Relaxed structures: C2/m Al2O3(100) on R3m BaTiO3(11-20)

4 cells of Al2O3(100) on 3 of BaTiO3(11-20), with [001] along [1-102]; the film is strained by +3.4% and +1.0% in the plane and −2.0% along its normal. The learned potential PET-MAD placed the film on the substrate, for up to three pairs of terminations. DFT then relaxed up to 6 Å on each side of the interface, with the rest of the substrate held and the rest of the film rigid, and the same atoms of each slab alone.

The strained slab of C2/m Al2O3(100) alone (64 Al and 96 O atoms), relaxed in r2SCAN+rVV10:
160
Lattice="0.0153 5.6645 0 -12.0047 0 0 0 0 33.6" pbc="T T F"
O -9.567 2.611 6.516
O -6.566 2.61 6.517
O -3.564 2.61 6.516
O -0.563 2.61 6.516
O -9.559 5.053 6.542
O -6.558 5.053 6.542
O -3.557 5.053 6.541
O -0.556 5.053 6.541
Al -11.064 3.827 6.762
Al -8.062 3.827 6.762
Al -5.061 3.827 6.762
Al -2.06 3.827 6.762
Al -9.571 1.005 7.321
Al -6.57 1.005 7.321
Al -3.569 1.005 7.321
Al -0.568 1.005 7.321
O -11.072 1.023 8.29
O -8.071 1.024 8.29
O -5.069 1.023 8.29
O -2.069 1.023 8.29
O -11.063 3.804 8.57
O -8.062 3.804 8.57
O -5.061 3.804 8.57
O -2.059 3.804 8.57
Al -9.562 3.841 9.489
Al -6.561 3.841 9.489
Al -3.56 3.841 9.489
Al -0.559 3.841 9.489
Al -11.073 0.916 10.162
Al -8.072 0.917 10.162
Al -5.071 0.916 10.162
Al -2.07 0.917 10.162
O -9.558 5.426 10.231
O -6.557 5.426 10.231
O -3.556 5.426 10.231
O -0.555 5.427 10.231
O -9.567 2.274 10.347
O -6.565 2.274 10.348
O -3.564 2.274 10.348
O -0.563 2.274 10.347
O -11.072 1.082 12.077
O -8.071 1.082 12.077
O -5.069 1.082 12.077
O -2.068 1.082 12.077
Al -9.566 2.451 12.241
Al -6.565 2.451 12.241
Al -3.564 2.451 12.241
Al -0.563 2.451 12.241
O -11.065 3.618 12.208
O -8.064 3.618 12.208
O -5.063 3.618 12.208
O -2.062 3.618 12.208
Al -11.058 5.196 12.987
Al -8.057 5.196 12.987
Al -5.056 5.196 12.987
Al -2.054 5.196 12.987
O -9.556 5.25 13.925
O -6.555 5.25 13.925
O -3.554 5.25 13.925
O -0.553 5.25 13.925
O -9.569 2.326 14.087
O -6.568 2.326 14.087
O -3.567 2.326 14.087
O -0.566 2.326 14.087
Al -11.069 2.38 15.025
Al -8.068 2.38 15.025
Al -5.067 2.38 15.025
Al -2.066 2.38 15.025
O -11.063 3.959 15.805
O -8.062 3.959 15.805
O -5.061 3.959 15.805
O -2.059 3.959 15.805
Al -9.561 5.126 15.772
Al -6.56 5.126 15.772
Al -3.559 5.126 15.772
Al -0.558 5.126 15.772
O -11.071 0.83 15.936
O -8.07 0.83 15.936
O -5.069 0.83 15.936
O -2.068 0.83 15.936
O -9.56 5.308 17.666
O -6.559 5.308 17.666
O -3.557 5.308 17.666
O -0.556 5.308 17.666
Al -11.071 1.012 17.83
Al -8.069 1.012 17.83
Al -5.068 1.012 17.83
Al -2.067 1.012 17.83
O -9.569 2.179 17.797
O -6.567 2.179 17.797
O -3.566 2.179 17.797
O -0.565 2.179 17.797
Al -9.561 3.757 18.576
Al -6.56 3.757 18.576
Al -3.559 3.757 18.576
Al -0.558 3.757 18.576
O -11.061 3.811 19.515
O -8.06 3.811 19.515
O -5.059 3.811 19.515
O -2.057 3.811 19.515
O -11.074 0.887 19.677
O -8.073 0.887 19.677
O -5.072 0.887 19.677
O -2.07 0.887 19.677
Al -9.573 0.941 20.615
Al -6.571 0.941 20.615
Al -3.57 0.941 20.615
Al -0.569 0.941 20.615
O -9.566 2.52 21.394
O -6.565 2.52 21.394
O -3.564 2.52 21.394
O -0.563 2.52 21.394
Al -11.066 3.687 21.361
Al -8.065 3.687 21.361
Al -5.063 3.687 21.361
Al -2.062 3.687 21.361
O -9.559 5.055 21.525
O -6.558 5.055 21.525
O -3.557 5.055 21.525
O -0.556 5.055 21.525
O -11.064 3.86 23.249
O -8.063 3.86 23.249
O -5.062 3.86 23.249
O -2.061 3.86 23.249
O -11.073 0.709 23.361
O -8.072 0.709 23.361
O -5.071 0.709 23.361
O -2.07 0.709 23.361
Al -9.558 5.219 23.443
Al -6.557 5.219 23.443
Al -3.556 5.219 23.443
Al -0.555 5.219 23.443
Al -11.069 2.295 24.108
Al -8.068 2.295 24.108
Al -5.066 2.295 24.108
Al -2.065 2.295 24.108
O -9.568 2.331 25.026
O -6.567 2.331 25.026
O -3.566 2.331 25.026
O -0.565 2.331 25.026
O -9.56 5.113 25.313
O -6.559 5.113 25.313
O -3.558 5.113 25.313
O -0.557 5.113 25.313
Al -11.061 5.129 26.283
Al -8.059 5.129 26.283
Al -5.058 5.129 26.283
Al -2.057 5.129 26.283
Al -9.568 2.307 26.836
Al -6.567 2.307 26.836
Al -3.566 2.307 26.836
Al -0.565 2.307 26.836
O -11.073 1.083 27.062
O -8.072 1.083 27.062
O -5.071 1.083 27.062
O -2.07 1.083 27.062
O -11.066 3.52 27.085
O -8.065 3.52 27.085
O -5.063 3.52 27.085
O -2.062 3.52 27.085
